Relaxed crystal structures

EuPb (P4/mmm), relaxed in r2SCAN:
{"group": "P4/mmm", "cell": {"a": 3.667, "c": 4.631}, "sites": [["Eu", "1a", 0, 0, 0], ["Pb", "1d", 0.5, 0.5, 0.5]]}

Eu2Si (Pnma), relaxed in r2SCAN:
{"group": "Pnma", "cell": {"a": 7.551, "b": 4.891, "c": 9.404}, "sites": [["Eu", "4c", 0.0263, 0.25, 0.1812], ["Eu", "4c", 0.1556, 0.25, 0.5758], ["Si", "4c", 0.2447, 0.25, 0.8916]]}

Eu2Si (Pnma), relaxed in HSEsol:
{"group": "Pnma", "cell": {"a": 7.734, "b": 4.992, "c": 9.314}, "sites": [["Eu", "4c", 0.0196, 0.25, 0.1801], ["Eu", "4c", 0.156, 0.25, 0.5807], ["Si", "4c", 0.252, 0.25, 0.8993]]}

Eu3Pb7 (Cmmm), relaxed in r2SCAN:
{"group": "Cmmm", "cell": {"a": 4.852, "b": 25.541, "c": 4.891}, "sites": [["Eu", "2a", 0, 0, 0], ["Eu", "4i", 0, 0.19, 0], ["Pb", "2c", 0.5, 0, 0.5], ["Pb", "4i", 0, 0.4033, 0], ["Pb", "4j", 0, 0.0971, 0.5], ["Pb", "4j", 0, 0.2936, 0.5]]}

Eu3Ge5 (Cmcm), relaxed in r2SCAN:
{"group": "Cmcm", "cell": {"a": 9.67, "b": 7.917, "c": 9.698}, "sites": [["Eu", "4c", 0, 0.1522, 0.25], ["Eu", "8e", 0.2936, 0, 0], ["Ge", "4c", 0, 0.5526, 0.25], ["Ge", "8f", 0, 0.1948, 0.5588], ["Ge", "8g", 0.1925, 0.787, 0.25]]}

Eu2Ge (Pnma), relaxed in r2SCAN:
{"group": "Pnma", "cell": {"a": 7.672, "b": 4.899, "c": 9.448}, "sites": [["Eu", "4c", 0.0266, 0.25, 0.1787], ["Eu", "4c", 0.1516, 0.25, 0.5758], ["Ge", "4c", 0.246, 0.25, 0.8906]]}
